Relaxed structures from a DFT study of Ni on Y's site in YAl3N4 (Cm)

They can include metastable forms and reference structures, such as a clean host or a free molecule. Learned potentials proposed many of the starting structures, and made any amorphous part.

A periodic cell (Al27N36NiY8, charge -2, atomic moments summing to 1 μB), relaxed in r2SCAN:
72
Lattice="0 -9.8123 0 9.1326 0 5.0285 -8.6343 -4.9061 5.0669" pbc="T T T"
N 0.152 -4.905 1.238
N 0.165 -8.333 1.304
N 0.162 -1.473 1.302
Al 1.827 -8.25 2.046
Al 1.831 -4.905 2.032
Al 1.825 -1.559 2.044
Al -1.282 -8.234 2.401
Al -1.289 -4.902 2.393
Al -1.284 -1.572 2.4
N 4.756 -8.18 3.438
N -1.181 -6.548 3.392
N 4.726 -4.905 3.422
N -1.179 -3.255 3.393
N 4.753 -1.632 3.436
N -1.211 -9.81 3.485
N 1.296 -4.906 3.921
N -4.623 -9.808 3.956
N 1.314 -8.184 3.956
N -4.62 -6.529 3.976
N -4.619 -3.274 3.976
N 1.312 -1.625 3.955
Al 0.417 -6.55 4.447
Al 6.362 -4.905 4.448
Al 0.419 -3.26 4.446
Al -5.51 -11.45 4.473
Al 0.416 -9.811 4.475
Al -5.512 -8.168 4.47
Al 6.399 -8.208 4.457
Al -5.583 -4.903 4.514
Al 6.397 -1.599 4.458
Y -8.599 -11.606 5.046
Y 3.248 -8.163 5.035
Y -8.601 -8.017 5.048
Y -2.667 -6.532 5.029
Y 3.219 -4.903 5.036
Y -2.667 -3.279 5.029
Y 3.246 -1.644 5.035
Y -2.714 -9.813 5.061
N -2.554 -11.463 6.39
N 3.37 -9.81 6.368
N -2.556 -8.163 6.389
N 3.362 -6.527 6.391
N -2.515 -4.907 6.386
N 3.358 -3.278 6.394
N -5.812 -11.459 6.511
N 0.114 -9.81 6.513
N -5.814 -8.163 6.508
N 6.035 -8.176 6.502
N 0.117 -6.549 6.49
N 6.034 -4.901 6.489
N 0.118 -3.264 6.49
N 6.033 -1.628 6.499
N -5.728 -4.905 6.552
Al -0.847 -11.453 7.14
Al 5.077 -9.807 7.114
Al -0.849 -8.171 7.142
Al 5.072 -6.534 7.127
Al 5.069 -3.269 7.128
Al -0.809 -4.905 7.197
Al -4.033 -11.461 7.509
Al 1.892 -9.808 7.501
Al -4.035 -8.161 7.508
Al 1.863 -6.508 7.531
Al -3.995 -4.905 7.508
Al 1.861 -3.297 7.538
N 2.033 -11.439 8.457
N 2.03 -8.176 8.456
N 1.956 -4.904 8.508
N -1.412 -11.443 9
N -1.416 -8.176 9.002
N -1.38 -4.903 9.004
Ni 0.458 -4.903 9.922

A periodic cell (Al27N36NiY8, charge -3), relaxed in r2SCAN:
72
Lattice="0 -9.8123 0 9.1326 0 5.0285 -8.6343 -4.9061 5.0669" pbc="T T T"
N 0.122 -4.871 1.25
N 0.065 -8.267 1.345
N 0.16 -1.434 1.282
Al 1.782 -8.273 1.977
Al 1.801 -4.9 2.04
Al 1.803 -1.545 2.057
Al -1.367 -8.209 2.416
Al -1.328 -4.891 2.393
Al -1.293 -1.546 2.381
N 4.787 -8.16 3.44
N -1.24 -6.526 3.411
N 4.697 -4.904 3.437
N -1.224 -3.239 3.387
N -1.259 -9.8 3.487
N 4.745 -1.659 3.476
N -4.657 -9.795 3.948
N 1.262 -8.181 3.937
N 1.261 -4.9 3.929
N 1.267 -11.436 3.966
N -4.677 -6.514 3.98
N -4.658 -3.273 3.983
Al 0.373 -6.553 4.436
Al -5.553 -11.453 4.459
Al 0.371 -9.801 4.464
Al -5.545 -8.157 4.465
Al 6.42 -8.218 4.474
Al -5.729 -4.857 4.547
Al 6.34 -4.901 4.457
Al 0.371 -3.253 4.45
Al 6.385 -1.59 4.483
Ni -8.166 -14.248 4.866
Y 3.222 -8.172 4.952
Y -2.731 -6.523 5.044
Y -2.705 -3.288 5.04
Y 3.203 -1.647 5.044
Y -2.755 -9.811 5.058
Y -8.605 -7.983 5.057
Y 3.181 -4.897 5.056
N 3.346 -9.782 6.331
N 3.345 -6.572 6.336
N -2.586 -11.455 6.385
N -2.597 -8.167 6.396
N -2.514 -4.912 6.403
N 3.321 -3.269 6.41
N -5.839 -11.446 6.511
N 0.074 -9.801 6.499
N -5.838 -8.165 6.519
N 5.992 -8.169 6.52
N 0.075 -6.577 6.465
N 5.992 -4.897 6.492
N 0.072 -3.253 6.476
N 6.003 -1.621 6.513
N -5.699 -4.926 6.672
Al -0.875 -11.451 7.136
Al 5.037 -9.799 7.108
Al -0.888 -8.173 7.139
Al 5.023 -6.537 7.134
Al 5.03 -3.261 7.141
Al -0.807 -4.907 7.236
Al 1.837 -6.586 7.441
Al -4.056 -11.456 7.513
Al 1.864 -9.786 7.462
Al -4.066 -8.163 7.523
Al -3.962 -4.915 7.564
Al 1.803 -3.298 7.587
N 1.939 -5.009 8.346
N 2.027 -11.381 8.402
N 1.999 -8.186 8.443
N -1.423 -11.428 9.001
N -1.423 -8.175 9.012
N -1.394 -4.917 9.034
Y 0.547 -11.577 10.04

A periodic cell (Al54N72NiY17, charge -1, atomic moments summing to 1.8 μB), relaxed in r2SCAN:
144
Lattice="-6.4205 -3.2708 -10.0826 -5.9223 -11.4476 0.0128 -11.8446 6.5415 0.0256" pbc="T T T"
Y -12.323 -8.246 -10.066
Y -18.276 -6.524 -10.054
Y -18.252 -3.205 -10.055
Y -18.275 -9.802 -10.046
N -12.206 -13.29 -8.765
N -12.188 -9.914 -8.751
N -18.136 1.846 -8.758
N -18.092 -8.161 -8.705
N -12.193 -6.583 -8.731
N -18.119 -4.871 -8.724
N -12.208 -3.284 -8.727
N -18.122 -1.533 -8.746
N -12.197 0 -8.719
N -15.441 -9.822 -8.594
N -21.3 -8.174 -8.554
N -9.532 -8.19 -8.619
N -15.441 -6.536 -8.594
N -21.377 -4.938 -8.59
N -9.538 -4.904 -8.611
N -15.458 -3.25 -8.6
N -9.536 -1.649 -8.611
N -15.461 0.038 -8.603
Al -10.489 -9.85 -7.995
Al -16.394 -8.178 -7.965
Al -22.362 -6.618 -7.981
Al -10.485 -6.551 -7.99
Al -16.416 -4.892 -7.974
Al -10.499 -3.278 -7.984
Al -16.426 -1.589 -7.985
Al -10.485 -0.012 -7.984
Al -16.449 1.721 -8.001
Al -7.741 -4.831 -7.664
Al -7.738 -1.713 -7.664
Al -13.662 -9.857 -7.63
Al -19.573 -8.168 -7.587
Al -13.673 -6.559 -7.62
Al -19.602 -4.9 -7.609
Al -13.688 -3.27 -7.616
Al -19.596 -1.599 -7.625
Al -13.688 0.013 -7.615
N -13.533 -11.497 -6.658
N -7.624 -6.498 -6.677
N -13.542 -8.208 -6.638
N -19.451 -6.527 -6.605
N -13.557 -4.919 -6.631
N -7.663 -3.271 -6.579
N -19.471 -3.246 -6.636
N -13.567 -1.631 -6.625
N -13.526 1.639 -6.618
N -11.038 -9.827 -6.116
N -16.954 -8.175 -6.092
N -11.05 -6.548 -6.114
N -16.973 -4.892 -6.106
N -11.075 -3.275 -6.116
N -16.98 -1.617 -6.114
N -5.117 -1.65 -6.127
N -11.041 -0.01 -6.108
N -16.98 1.652 -6.112
Al -11.929 -11.469 -5.62
Al -11.928 -8.192 -5.604
Al -17.849 -6.534 -5.573
Al -6.021 -6.518 -5.635
Al -11.947 -4.916 -5.6
Al -17.863 -3.255 -5.593
Al -6.028 -3.267 -5.6
Al -11.951 -1.635 -5.599
Al -11.923 1.632 -5.589
Y -9.102 -9.818 -5.019
Y -15.028 -8.172 -5.002
Y -20.951 -6.531 -4.995
Y -9.106 -6.533 -5.047
Y -15.054 -4.907 -5.009
Y -9.162 -3.27 -5.003
Y -15.064 -1.645 -5.003
Y -9.098 -0.01 -5.044
Y -15.048 1.639 -5.032
N -8.939 -11.446 -3.652
N -8.977 -8.167 -3.69
N -8.984 -4.916 -3.667
N -8.98 -1.626 -3.666
N -14.903 0.005 -3.676
N -8.974 1.624 -3.686
N -14.892 3.268 -3.674
N -12.235 -8.179 -3.551
N -14.919 -6.531 -3.647
N -6.313 -6.53 -3.579
N -12.239 -4.91 -3.551
N -18.154 -3.259 -3.555
N -14.924 -3.285 -3.648
N -12.241 -1.643 -3.55
N -6.301 -0.004 -3.571
N -12.226 1.629 -3.555
N -18.148 -6.545 -3.546
N -6.304 -3.266 -3.549
Al -7.27 -8.171 -2.94
Al -13.211 -6.537 -2.912
Al -19.07 -4.904 -2.854
Al -7.274 -4.903 -2.934
Al -13.217 -3.281 -2.915
Al -7.27 -1.636 -2.934
Al -13.2 0 -2.929
Al -7.27 1.631 -2.941
Al -13.188 3.271 -2.924
Al -10.447 -8.184 -2.564
Al -10.466 -4.917 -2.559
Al -4.519 -3.262 -2.574
Al -10.467 -1.632 -2.561
Al -16.387 0.003 -2.559
Al -4.521 0 -2.585
Al -10.459 1.636 -2.57
Al -16.41 -6.523 -2.527
Al -16.415 -3.288 -2.528
N -10.301 -9.825 -1.582
N -10.346 -6.551 -1.57
N -4.411 -4.899 -1.6
N -10.344 -3.274 -1.576
N -16.262 -1.625 -1.582
N -4.377 -1.62 -1.591
N -10.333 -0.001 -1.581
N -10.333 3.262 -1.594
N -16.368 -4.905 -1.511
N -7.835 -8.18 -1.073
N -7.839 -4.911 -1.063
N -13.79 -3.284 -1.052
N -7.828 -1.635 -1.061
N -13.759 -0.001 -1.061
N -7.825 1.638 -1.069
N -13.756 3.274 -1.059
N -13.786 -6.526 -1.049
N -1.789 0.001 -1.03
Al -8.72 -6.558 -0.55
Al -8.723 -3.274 -0.55
Al -2.744 -1.596 -0.555
Al -8.719 0.003 -0.553
Al -8.732 3.275 -0.558
Al -8.667 -9.852 -0.544
Al -14.727 -4.904 -0.504
Al -14.657 -1.634 -0.547
Al -14.639 1.647 -0.547
Y -5.904 -8.349 0.012
Ni -17.731 -4.902 -0.02
Y -5.884 -1.661 0.013
Y -5.885 1.633 0.011
Y -11.825 3.446 0.02

A periodic cell (Al54N72NiY17, charge +1, atomic moments summing to 1.8 μB), relaxed in r2SCAN:
144
Lattice="-6.4205 -3.2708 -10.0826 -5.9223 -11.4476 0.0128 -11.8446 6.5415 0.0256" pbc="T T T"
Y -12.32 -11.608 -10.062
Y -18.233 0.161 -10.054
N -12.189 -13.418 -8.814
N -12.181 -9.909 -8.777
N -12.214 -3.283 -8.752
N -18.114 -1.54 -8.77
N -18.12 1.973 -8.807
N -18.085 -8.161 -8.724
N -12.191 -6.577 -8.746
N -18.124 -4.875 -8.735
N -12.201 -0.005 -8.74
N -15.438 -9.823 -8.615
N -21.272 -8.175 -8.562
N -9.528 -8.191 -8.636
N -15.44 -6.534 -8.617
N -21.399 -4.947 -8.606
N -9.529 -4.899 -8.635
N -15.459 -3.251 -8.623
N -9.527 -1.653 -8.637
N -15.484 0.047 -8.625
Al -10.484 -9.839 -8.007
Al -16.386 -8.174 -7.984
Al -22.277 -6.628 -7.978
Al -10.49 -6.557 -8.003
Al -16.413 -4.895 -7.993
Al -10.52 -3.277 -8.001
Al -16.416 -1.606 -7.999
Al -10.493 -0.002 -8.002
Al -16.364 1.73 -8
Al -13.666 -9.843 -7.664
Al -7.792 -4.815 -7.673
Al -7.79 -1.73 -7.673
Al -19.596 -1.609 -7.657
Al -19.538 -8.168 -7.585
Al -13.676 -6.557 -7.638
Al -19.594 -4.9 -7.613
Al -13.69 -3.275 -7.633
Al -13.68 0.007 -7.622
N -7.586 -6.473 -6.754
N -13.499 -11.522 -6.736
N -13.542 -8.214 -6.652
N -19.459 -6.525 -6.606
N -13.558 -4.922 -6.642
N -7.656 -3.272 -6.607
N -19.475 -3.237 -6.645
N -13.571 -1.634 -6.641
N -13.528 1.634 -6.63
N -5.108 -1.654 -6.178
N -16.968 1.66 -6.165
N -11.034 -9.827 -6.136
N -16.957 -8.174 -6.107
N -11.032 -6.549 -6.126
N -16.971 -4.892 -6.119
N -11.074 -3.277 -6.138
N -16.971 -1.619 -6.132
N -11.029 -0.012 -6.125
Al -11.912 -11.468 -5.654
Al -11.925 -8.189 -5.618
Al -17.845 -6.533 -5.589
Al -11.945 -4.92 -5.614
Al -17.856 -3.256 -5.614
Al -6.02 -3.266 -5.62
Al -11.95 -1.636 -5.616
Al -17.842 0.024 -5.643
Al -11.917 1.628 -5.601
Y -9.072 -6.536 -5.083
Y -9.073 0.001 -5.088
Y -9.104 -9.825 -5.024
Y -15.031 -8.15 -5.013
Y -20.952 -6.53 -4.99
Y -15.053 -4.909 -5.018
Y -9.169 -3.269 -5.019
Y -15.057 -1.663 -5.006
Y -15.042 1.633 -5.035
N -8.975 -8.162 -3.711
N -8.989 -4.925 -3.7
N -8.986 -1.61 -3.706
N -14.912 -0.007 -3.688
N -8.984 1.63 -3.716
N -14.886 3.267 -3.683
N -8.923 -11.446 -3.636
N -12.244 -8.174 -3.566
N -14.946 -6.515 -3.626
N -6.314 -6.526 -3.615
N -12.252 -4.912 -3.565
N -18.149 -3.26 -3.558
N -14.953 -3.303 -3.624
N -6.299 -3.261 -3.586
N -12.257 -1.651 -3.571
N -6.297 -0.002 -3.604
N -12.233 1.624 -3.572
N -18.141 -6.542 -3.545
Al -7.268 -8.162 -2.959
Al -7.278 -4.9 -2.96
Al -7.279 -1.631 -2.964
Al -7.28 1.638 -2.967
Al -13.219 -6.53 -2.921
Al -19.048 -4.904 -2.894
Al -13.224 -3.288 -2.923
Al -13.204 -0.009 -2.945
Al -13.181 3.261 -2.936
Al -10.452 -8.173 -2.589
Al -10.47 -4.92 -2.584
Al -4.521 -3.261 -2.594
Al -10.472 -1.633 -2.592
Al -16.395 0.013 -2.578
Al -4.527 0.003 -2.599
Al -10.468 1.621 -2.596
Al -16.432 -6.546 -2.526
Al -16.44 -3.266 -2.528
N -10.286 -9.822 -1.596
N -10.344 -6.552 -1.588
N -4.409 -4.893 -1.617
N -10.346 -3.274 -1.608
N -16.296 -1.612 -1.573
N -4.362 -1.616 -1.601
N -10.338 -0.007 -1.607
N -10.363 3.247 -1.59
N -16.436 -4.905 -1.407
N -7.807 -8.171 -1.081
N -13.804 -6.521 -1.055
N -7.837 -4.906 -1.092
N -13.806 -3.289 -1.055
N -7.829 -1.634 -1.095
N -13.765 -0.008 -1.074
N -7.835 1.641 -1.095
N -13.727 3.267 -1.059
N -1.736 0.003 -1.016
Al -8.68 -9.815 -0.554
Al -8.72 -6.545 -0.57
Al -8.726 -3.271 -0.579
Al -14.66 -1.631 -0.56
Al -2.755 -1.63 -0.561
Al -8.724 -0.001 -0.58
Al -14.638 1.639 -0.56
Al -8.735 3.269 -0.576
Al -14.705 -4.903 -0.485
Ni -5.946 -11.444 -0.01
Y -11.855 -6.532 0.018
Y -5.906 -4.96 -0.007
Y -11.85 -3.252 0.008
Y -5.898 -1.663 -0.009
Y -11.829 0.05 0.003
Y -5.897 1.632 -0.016

A periodic cell (Al54N72NiY17, charge +3), relaxed in r2SCAN:
144
Lattice="-6.4205 -3.2708 -10.0826 -5.9223 -11.4476 0.0128 -11.8446 6.5415 0.0256" pbc="T T T"
Y -12.398 -4.938 -10.053
Y -12.319 -11.625 -10.033
Ni -23.691 -8.066 -9.971
Y -18.2 0.431 -9.896
N -12.2 -9.92 -8.756
N -18.074 -8.119 -8.755
N -12.256 -3.252 -8.754
N -18.113 -1.383 -8.767
N -12.168 -0.01 -8.763
N -12.107 -13.373 -8.709
N -12.247 -6.616 -8.746
N -18.131 -4.793 -8.734
N -15.446 -9.813 -8.617
N -9.55 -8.195 -8.62
N -21.217 -8.136 -8.584
N -15.462 -6.517 -8.62
N -21.376 -4.928 -8.581
N -9.666 -4.932 -8.63
N -15.48 -3.229 -8.624
N -9.518 -1.655 -8.638
N -15.392 0.02 -8.629
Al -10.506 -9.85 -7.993
Al -16.39 -8.156 -8.003
Al -10.582 -6.626 -7.977
Al -16.427 -4.864 -7.988
Al -10.589 -3.235 -7.994
Al -16.415 -1.576 -8
Al -10.484 0.016 -8.006
Al -22.24 -6.59 -7.932
Al -7.754 -1.72 -7.683
Al -19.611 -1.577 -7.672
Al -15.691 1.673 -7.726
Al -13.679 -9.851 -7.642
Al -19.463 -8.065 -7.586
Al -13.716 -6.568 -7.627
Al -19.6 -4.841 -7.619
Al -13.721 -3.276 -7.627
Al -13.587 -0.072 -7.617
Al -8.141 -4.849 -7.541
N -7.598 -6.42 -6.776
N -13.547 -11.536 -6.695
N -7.632 -3.327 -6.689
N -13.729 1.651 -6.715
N -13.584 -8.219 -6.629
N -19.472 -6.463 -6.585
N -13.559 -4.921 -6.648
N -19.483 -3.181 -6.632
N -13.561 -1.657 -6.615
N -16.87 1.657 -6.22
N -11.068 -9.837 -6.124
N -17.051 -8.174 -6.13
N -11.048 -6.571 -6.109
N -16.968 -4.872 -6.104
N -11.045 -3.274 -6.126
N -5.103 -1.652 -6.136
N -16.977 -1.598 -6.141
N -11.111 0.019 -6.14
Al -5.987 -3.29 -5.679
Al -17.818 0.048 -5.676
Al -11.948 -11.477 -5.629
Al -11.963 -8.205 -5.595
Al -17.856 -6.497 -5.585
Al -11.944 -4.924 -5.608
Al -17.857 -3.231 -5.626
Al -11.953 -1.65 -5.584
Al -11.984 1.642 -5.607
Y -9.084 -6.582 -5.062
Y -9.146 0.021 -5.081
Y -9.14 -9.848 -5.031
Y -15.107 -8.153 -5.029
Y -15.038 -4.919 -5.002
Y -9.122 -3.256 -5.013
Y -15.067 -1.67 -5.005
Y -3.196 -1.63 -4.994
Y -15.019 1.638 -4.87
N -8.979 -8.204 -3.699
N -9 -4.94 -3.729
N -8.996 -1.596 -3.716
N -9.034 1.653 -3.706
N -8.936 -11.449 -3.592
N -12.249 -8.195 -3.562
N -14.949 -6.548 -3.622
N -6.314 -6.535 -3.63
N -12.258 -4.927 -3.579
N -14.937 -3.304 -3.626
N -6.323 -3.283 -3.63
N -12.247 -1.656 -3.575
N -14.906 -0.058 -3.641
N -6.312 -0.002 -3.588
N -12.291 1.638 -3.581
N -14.884 3.31 -3.589
N -18.135 -6.527 -3.507
N -18.136 -3.265 -3.53
Al -7.271 -8.176 -2.953
Al -19.035 -4.895 -3.012
Al -7.29 -4.917 -2.978
Al -7.291 -1.623 -2.97
Al -7.317 1.638 -2.977
Al -13.21 -6.556 -2.932
Al -13.204 -3.292 -2.928
Al -13.195 -0.041 -2.911
Al -13.173 3.276 -2.857
Al -10.473 -8.187 -2.594
Al -10.48 -4.928 -2.601
Al -4.588 -3.277 -2.59
Al -10.479 -1.635 -2.595
Al -4.568 -0.013 -2.579
Al -10.503 1.638 -2.567
Al -16.408 -6.549 -2.504
Al -16.402 -3.256 -2.515
Al -16.399 -0.017 -2.547
N -10.314 -9.835 -1.581
N -10.341 -6.563 -1.606
N -4.407 -4.903 -1.617
N -10.344 -3.285 -1.636
N -4.453 -1.655 -1.58
N -10.379 -0.009 -1.613
N -16.284 -1.627 -1.541
N -10.446 3.265 -1.503
N -16.295 -4.904 -1.448
N -7.814 -8.184 -1.072
N -13.771 -6.552 -1.063
N -7.843 -4.913 -1.112
N -13.755 -3.275 -1.06
N -7.865 -1.634 -1.11
N -7.891 1.638 -1.117
N -1.923 -0.086 -0.978
N -13.753 -0.013 -1.048
N -13.679 3.25 -0.966
Al -8.726 -6.54 -0.58
Al -8.736 -3.281 -0.6
Al -8.76 -0.004 -0.595
Al -8.742 3.265 -0.579
Al -8.78 -9.715 -0.509
Al -14.588 -4.904 -0.513
Al -2.908 -1.8 -0.522
Al -14.64 -1.633 -0.536
Al -14.635 1.617 -0.541
N -0.986 -0.594 -0.206
Y -11.829 -6.515 0.015
Y -5.921 -4.992 -0.015
Y -11.809 -3.18 0.003
Y -11.825 0.169 0.027
Y -5.964 1.636 -0.043

A periodic cell (Al54N72NiY17, charge -2, atomic moments summing to 1 μB), relaxed in r2SCAN:
144
Lattice="-6.4205 -3.2708 -10.0826 -5.9223 -11.4476 0.0128 -11.8446 6.5415 0.0256" pbc="T T T"
Y -12.323 -8.256 -10.064
Y -12.305 -4.931 -10.066
Y -18.274 -9.798 -10.039
Y -18.284 -6.514 -10.05
N -12.188 -9.922 -8.757
N -18.12 -1.497 -8.765
N -12.178 -13.24 -8.711
N -18.079 -8.153 -8.705
N -12.193 -6.585 -8.733
N -18.106 -4.854 -8.732
N -12.206 -3.28 -8.722
N -12.188 0.003 -8.713
N -18.112 1.851 -8.75
N -15.435 -9.819 -8.593
N -9.533 -8.188 -8.622
N -15.435 -6.53 -8.592
N -21.354 -4.929 -8.587
N -9.54 -4.904 -8.614
N -15.455 -3.24 -8.6
N -9.529 -1.645 -8.609
N -15.439 0.041 -8.602
N -21.279 -8.17 -8.543
Al -10.494 -9.858 -8.003
Al -16.384 -8.175 -7.965
Al -22.35 -6.61 -7.974
Al -10.482 -6.548 -7.995
Al -16.409 -4.882 -7.975
Al -10.489 -3.275 -7.987
Al -16.43 -1.566 -7.993
Al -10.474 -0.012 -7.983
Al -16.456 1.735 -8.005
Al -7.712 -4.82 -7.678
Al -7.721 -1.703 -7.657
Al -13.65 -9.861 -7.631
Al -19.563 -8.163 -7.59
Al -13.669 -6.556 -7.617
Al -19.589 -4.889 -7.616
Al -13.687 -3.263 -7.613
Al -19.587 -1.581 -7.636
Al -13.682 0.016 -7.613
N -7.628 -6.492 -6.671
N -19.458 -3.234 -6.651
N -13.535 -11.485 -6.636
N -13.537 -8.205 -6.642
N -19.432 -6.517 -6.616
N -13.561 -4.913 -6.629
N -7.659 -3.265 -6.572
N -13.565 -1.627 -6.615
N -13.511 1.644 -6.617
N -11.036 -9.824 -6.117
N -16.944 -8.174 -6.091
N -11.054 -6.543 -6.118
N -16.965 -4.887 -6.107
N -11.073 -3.273 -6.115
N -16.979 -1.608 -6.12
N -5.103 -1.645 -6.102
N -11.036 -0.011 -6.105
N -16.973 1.657 -6.097
Al -11.923 -11.468 -5.611
Al -11.925 -8.191 -5.607
Al -17.84 -6.532 -5.573
Al -6.022 -6.51 -5.637
Al -11.95 -4.911 -5.6
Al -6.022 -3.262 -5.598
Al -17.86 -3.249 -5.596
Al -11.949 -1.634 -5.594
Al -11.914 1.634 -5.586
Y -9.11 -6.527 -5.051
Y -9.093 -9.814 -5.038
Y -15.018 -8.182 -5.003
Y -20.932 -6.54 -5.002
Y -15.055 -4.906 -4.995
Y -9.157 -3.272 -5.004
Y -15.073 -1.65 -4.994
Y -9.097 -0.018 -5.034
Y -15.041 1.637 -5.039
N -8.954 -11.445 -3.683
N -8.988 -8.164 -3.703
N -14.912 -6.544 -3.655
N -8.989 -4.915 -3.664
N -8.98 -1.636 -3.657
N -14.901 0.007 -3.678
N -8.97 1.618 -3.681
N -14.898 3.26 -3.675
N -12.237 -8.18 -3.557
N -18.154 -6.553 -3.556
N -6.318 -6.53 -3.58
N -12.244 -4.908 -3.551
N -18.169 -3.259 -3.571
N -14.937 -3.283 -3.637
N -6.307 -0.005 -3.568
N -12.223 1.627 -3.554
N -6.312 -3.269 -3.547
N -12.242 -1.645 -3.546
Al -7.28 -8.173 -2.948
Al -13.211 -6.541 -2.91
Al -19.084 -4.906 -2.855
Al -7.277 -4.904 -2.934
Al -13.231 -3.281 -2.908
Al -7.267 -1.637 -2.93
Al -13.201 0 -2.928
Al -7.264 1.627 -2.938
Al -13.195 3.268 -2.924
Al -10.45 -8.182 -2.569
Al -10.473 -4.914 -2.559
Al -4.529 -3.267 -2.58
Al -10.469 -1.636 -2.555
Al -16.387 0.002 -2.559
Al -4.517 -0.001 -2.591
Al -10.455 1.634 -2.567
Al -16.405 -6.531 -2.525
Al -16.438 -3.313 -2.488
N -10.316 -9.819 -1.593
N -10.356 -6.547 -1.573
N -4.415 -4.902 -1.602
N -10.347 -3.276 -1.569
N -16.25 -1.617 -1.587
N -4.402 -1.628 -1.602
N -10.33 -0.004 -1.58
N -10.318 3.252 -1.599
N -16.342 -4.943 -1.532
N -7.86 -8.167 -1.092
N -7.843 -4.907 -1.062
N -7.83 -1.635 -1.056
N -13.757 0.002 -1.062
N -1.878 -0.018 -1.086
N -7.819 1.634 -1.066
N -13.769 3.271 -1.066
N -13.774 -6.533 -1.048
N -13.791 -3.286 -1.046
Al -8.659 -9.859 -0.568
Al -8.725 -6.556 -0.555
Al -2.759 -1.601 -0.572
Al -8.717 0.004 -0.55
Al -14.64 1.648 -0.55
Al -8.726 3.273 -0.556
Al -14.749 -4.914 -0.5
Al -8.723 -3.273 -0.547
Al -14.657 -1.633 -0.545
Ni -5.98 -11.251 -0.141
Y -5.916 -8.389 -0.018
Y -11.832 0.09 0.026
Y -5.878 1.637 0.014
Y -11.826 3.519 0.002

A periodic cell (Al54N72NiY17, atomic moments summing to 2.6 μB), relaxed in r2SCAN:
144
Lattice="-6.4205 -3.2708 -10.0826 -5.9223 -11.4476 0.0128 -11.8446 6.5415 0.0256" pbc="T T T"
Y -18.271 -9.802 -10.054
N -12.188 -13.313 -8.821
N -12.181 -9.89 -8.757
N -18.111 -1.557 -8.752
N -18.118 1.866 -8.815
N -18.086 -8.163 -8.711
N -12.188 -6.572 -8.737
N -18.116 -4.881 -8.726
N -12.202 -3.281 -8.737
N -12.193 -0.003 -8.73
N -15.435 -9.82 -8.607
N -21.288 -8.176 -8.557
N -9.524 -8.188 -8.63
N -15.435 -6.536 -8.606
N -21.379 -4.935 -8.599
N -9.525 -4.903 -8.628
N -15.45 -3.256 -8.613
N -9.523 -1.648 -8.629
N -15.46 0.032 -8.615
Al -10.481 -9.837 -8.001
Al -16.385 -8.175 -7.973
Al -22.319 -6.612 -7.996
Al -10.482 -6.552 -7.998
Al -16.409 -4.896 -7.983
Al -10.498 -3.277 -7.994
Al -16.412 -1.606 -7.99
Al -10.482 -0.006 -7.995
Al -16.406 1.711 -8.017
Al -7.751 -4.838 -7.683
Al -7.749 -1.707 -7.682
Al -13.662 -9.842 -7.643
Al -19.556 -8.17 -7.587
Al -13.67 -6.554 -7.626
Al -19.594 -4.902 -7.609
Al -13.682 -3.274 -7.624
Al -19.592 -1.61 -7.639
Al -13.678 0.006 -7.619
N -13.516 -11.503 -6.695
N -7.604 -6.492 -6.714
N -13.543 -8.204 -6.639
N -19.452 -6.528 -6.603
N -13.552 -4.918 -6.634
N -7.643 -3.271 -6.622
N -19.47 -3.246 -6.636
N -13.565 -1.635 -6.63
N -13.523 1.635 -6.624
N -5.115 -1.648 -6.169
N -16.976 1.652 -6.156
N -11.031 -9.823 -6.125
N -16.951 -8.175 -6.098
N -11.038 -6.547 -6.122
N -16.967 -4.895 -6.111
N -11.063 -3.276 -6.126
N -16.967 -1.622 -6.121
N -11.033 -0.011 -6.119
Al -11.92 -11.464 -5.642
Al -11.924 -8.188 -5.61
Al -17.844 -6.535 -5.578
Al -11.94 -4.916 -5.606
Al -17.855 -3.259 -5.602
Al -6.018 -3.266 -5.627
Al -11.944 -1.637 -5.607
Al -17.851 0.019 -5.631
Al -11.917 1.63 -5.596
Y -9.088 -6.534 -5.067
Y -9.086 -0.004 -5.068
Y -9.1 -9.825 -5.02
Y -15.029 -8.154 -4.998
Y -20.956 -6.528 -5
Y -15.049 -4.908 -5.012
Y -9.143 -3.27 -5.027
Y -15.054 -1.66 -4.998
Y -15.049 1.633 -5.044
N -8.974 -8.164 -3.704
N -8.983 -4.915 -3.69
N -8.979 -1.623 -3.693
N -14.904 0.002 -3.686
N -8.973 1.627 -3.702
N -14.887 3.266 -3.691
N -8.926 -11.45 -3.643
N -12.238 -8.175 -3.557
N -14.933 -6.515 -3.626
N -6.31 -6.529 -3.601
N -12.243 -4.909 -3.558
N -18.148 -3.262 -3.552
N -14.941 -3.301 -3.626
N -6.296 -3.263 -3.579
N -12.248 -1.649 -3.561
N -6.294 -0.003 -3.591
N -12.224 1.627 -3.564
N -18.138 -6.544 -3.541
Al -7.268 -8.166 -2.954
Al -7.272 -4.9 -2.953
Al -7.271 -1.634 -2.955
Al -7.27 1.634 -2.955
Al -13.212 -6.531 -2.912
Al -19.055 -4.906 -2.874
Al -13.219 -3.286 -2.915
Al -13.199 -0.003 -2.939
Al -13.184 3.265 -2.939
Al -10.446 -8.177 -2.577
Al -10.464 -4.915 -2.577
Al -4.515 -3.261 -2.59
Al -10.465 -1.637 -2.582
Al -16.387 0.009 -2.573
Al -4.521 0.001 -2.595
Al -10.457 1.626 -2.585
Al -16.419 -6.532 -2.513
Al -16.427 -3.281 -2.515
N -10.288 -9.824 -1.591
N -10.344 -6.548 -1.583
N -4.409 -4.896 -1.613
N -10.341 -3.274 -1.593
N -16.272 -1.616 -1.581
N -4.365 -1.618 -1.599
N -10.329 -0.006 -1.598
N -10.338 3.251 -1.593
N -16.419 -4.905 -1.424
N -7.823 -8.171 -1.083
N -7.835 -4.907 -1.083
N -7.822 -1.636 -1.083
N -13.758 -0.004 -1.07
N -7.823 1.637 -1.083
N -13.744 3.267 -1.069
N -13.792 -6.522 -1.048
N -13.796 -3.288 -1.05
N -1.752 0.002 -1.017
Al -8.67 -9.829 -0.55
Al -8.72 -6.547 -0.564
Al -8.721 -3.271 -0.567
Al -14.654 -1.632 -0.553
Al -2.746 -1.617 -0.56
Al -8.715 -0.001 -0.57
Al -14.638 1.64 -0.558
Al -8.726 3.269 -0.565
Al -14.717 -4.904 -0.485
Y -5.902 -8.304 0.004
Y -5.902 -4.955 0.003
Y -11.85 -3.259 0.019
Y -5.886 -1.656 0.001
Y -11.825 0.044 0.014
Ni -0.021 0.003 -0.003
Y -5.884 1.633 -0.002
Y -11.821 3.399 0.01
